Relaxed structures: P-3m1 Ti2O(0001) on P63/mmc Ru(0001)

7 cells of Ti2O(0001) on 9 of Ru(0001), with [1-540] along [11-20]; the film is strained by +3.8% and +3.8% in the plane and −2.7% along its normal. The learned potential PET-MAD placed the film on the substrate, for up to three pairs of terminations. DFT then relaxed up to 6 Å on each side of the interface, with the rest of the substrate held and the rest of the film rigid, and the same atoms of each slab alone.

The interface (21 O, 54 Ru and 42 Ti atoms), relaxed in r2SCAN+rVV10:
117
Lattice="8.0975 0 0 -4.0488 7.0126 0 0 0 38.4" pbc="T T F"
Ru 0.001 1.557 6.58
Ru 2.7 1.557 6.58
Ru 5.399 1.557 6.58
Ru -1.349 3.895 6.58
Ru 1.35 3.895 6.58
Ru 4.05 3.895 6.58
Ru -2.698 6.232 6.58
Ru 0.001 6.232 6.58
Ru 2.7 6.232 6.58
Ru 1.35 0.779 8.632
Ru 4.049 0.779 8.632
Ru 6.748 0.779 8.632
Ru 0 3.117 8.632
Ru 2.699 3.117 8.632
Ru 5.399 3.117 8.632
Ru -1.349 5.455 8.632
Ru 1.35 5.455 8.632
Ru 4.049 5.455 8.632
Ru -0.001 1.557 10.784
Ru 2.699 1.557 10.784
Ru 5.398 1.557 10.784
Ru -1.35 3.895 10.784
Ru 1.349 3.895 10.784
Ru 4.048 3.895 10.784
Ru -2.7 6.232 10.784
Ru -0.001 6.232 10.784
Ru 2.699 6.232 10.784
Ru 1.376 0.763 12.94
Ru 4.07 0.769 12.938
Ru 6.761 0.762 12.939
Ru 0.023 3.092 12.934
Ru 2.72 3.1 12.937
Ru 5.412 3.102 12.929
Ru -1.319 5.445 12.939
Ru 1.375 5.433 12.936
Ru 4.073 5.446 12.932
Ru 0.02 1.525 15.031
Ru 5.414 1.563 15.03
Ru -1.342 3.884 15.016
Ru 1.347 3.876 15.029
Ru 4.036 3.891 15.028
Ru -2.675 6.217 15.032
Ru 0.025 6.248 15.03
Ru 2.709 6.221 15.03
Ru 2.712 1.55 15.057
Ru -0.05 3.041 17.13
Ru 5.367 3.205 17.131
Ru -1.215 5.41 17.139
Ru 1.399 0.717 17.211
Ru 4.093 0.812 17.209
Ru 6.716 0.769 17.177
Ru 2.663 3.127 17.196
Ru 1.398 5.409 17.174
Ru 4.063 5.493 17.181
Ti -0.176 0.629 19.31
Ti 2.695 1.554 19.313
Ti 5.6 2.43 19.334
Ti 0.501 3.642 19.344
Ti 3.327 4.515 19.321
Ti -2.051 5.635 19.322
Ti 0.914 6.554 19.32
Ti 6.171 0.877 21.612
Ti 0.968 1.889 21.572
Ti 3.84 2.889 21.572
Ti -1.358 3.9 21.556
Ti 1.548 4.907 21.621
Ti 4.412 5.913 21.608
Ti -0.774 6.912 21.573
O 1.547 0.225 22.83
O 4.425 1.236 22.83
O -0.777 2.245 22.828
O 2.11 3.226 22.833
O 5.017 4.23 22.828
O -0.21 5.228 22.83
O 2.696 6.237 22.843
Ti -0.198 0.563 24.047
Ti 3.275 4.57 24.049
Ti 0.959 6.571 24.048
Ti 2.694 1.563 24.052
Ti 5.585 2.569 24.054
Ti 0.377 3.564 24.055
Ti -1.928 5.569 24.055
Ti 6.157 0.899 26.288
Ti 0.952 1.901 26.288
Ti 3.844 2.903 26.288
Ti -1.362 3.905 26.288
Ti 1.53 4.906 26.288
Ti 4.422 5.908 26.288
Ti -0.783 6.91 26.288
O 1.532 0.232 27.529
O 4.424 1.234 27.529
O -0.782 2.236 27.529
O 2.11 3.238 27.529
O 5.002 4.24 27.529
O -0.203 5.241 27.529
O 2.688 6.243 27.529
Ti -0.202 0.563 28.723
Ti 2.691 1.565 28.723
Ti 5.582 2.567 28.723
Ti 0.377 3.569 28.723
Ti 3.269 4.57 28.723
Ti -1.937 5.572 28.723
Ti 0.955 6.574 28.723
Ti 6.153 0.899 31.067
Ti 0.947 1.9 31.067
Ti 3.839 2.902 31.067
Ti -1.366 3.904 31.067
Ti 1.526 4.906 31.067
Ti 4.418 5.908 31.067
Ti -0.788 6.909 31.067
O 1.525 0.232 31.9
O 4.417 1.233 31.9
O -0.788 2.235 31.9
O 2.104 3.237 31.9
O 4.995 4.239 31.9
O -0.21 5.241 31.9
O 2.682 6.242 31.9

The strained slab of P-3m1 Ti2O(0001) alone (21 O and 42 Ti atoms), relaxed in r2SCAN+rVV10:
63
Lattice="8.0975 0 0 -4.0488 7.0126 0 0 0 25.6" pbc="T T F"
Ti -0.201 0.558 6.506
Ti 2.691 1.559 6.506
Ti 5.583 2.561 6.506
Ti 0.378 3.563 6.506
Ti 3.27 4.565 6.506
Ti -1.936 5.567 6.506
Ti 0.956 6.568 6.506
Ti 6.157 0.894 8.693
Ti 0.951 1.895 8.693
Ti 3.843 2.897 8.693
Ti -1.363 3.899 8.693
Ti 1.53 4.901 8.693
Ti 4.421 5.903 8.693
Ti -0.784 6.904 8.693
O 1.531 0.223 9.95
O 4.423 1.225 9.95
O -0.783 2.227 9.95
O 2.109 3.229 9.95
O 5.001 4.231 9.95
O -0.205 5.232 9.95
O 2.688 6.234 9.95
Ti -0.198 0.556 11.191
Ti 2.694 1.558 11.191
Ti 5.586 2.56 11.191
Ti 0.381 3.562 11.191
Ti 3.273 4.563 11.191
Ti -1.933 5.565 11.191
Ti 0.959 6.567 11.191
Ti 6.152 0.89 13.42
Ti 0.946 1.892 13.42
Ti 3.838 2.894 13.42
Ti -1.368 3.896 13.42
Ti 1.524 4.898 13.42
Ti 4.416 5.899 13.42
Ti -0.789 6.901 13.42
O 1.526 0.224 14.662
O 4.418 1.225 14.662
O -0.788 2.227 14.662
O 2.104 3.229 14.662
O 4.996 4.231 14.662
O -0.209 5.233 14.662
O 2.683 6.234 14.662
Ti -0.207 0.554 15.856
Ti 2.685 1.556 15.856
Ti 5.577 2.558 15.856
Ti 0.371 3.56 15.856
Ti 3.263 4.562 15.856
Ti -1.942 5.563 15.856
Ti 0.95 6.565 15.856
Ti 6.147 0.89 18.2
Ti 0.942 1.892 18.2
Ti 3.834 2.893 18.2
Ti -1.372 3.895 18.2
Ti 1.52 4.897 18.2
Ti 4.412 5.899 18.2
Ti -0.793 6.901 18.2
O 1.52 0.223 19.032
O 4.411 1.225 19.032
O -0.794 2.226 19.032
O 2.098 3.228 19.032
O 4.99 4.23 19.032
O -0.216 5.232 19.032
O 2.676 6.234 19.032
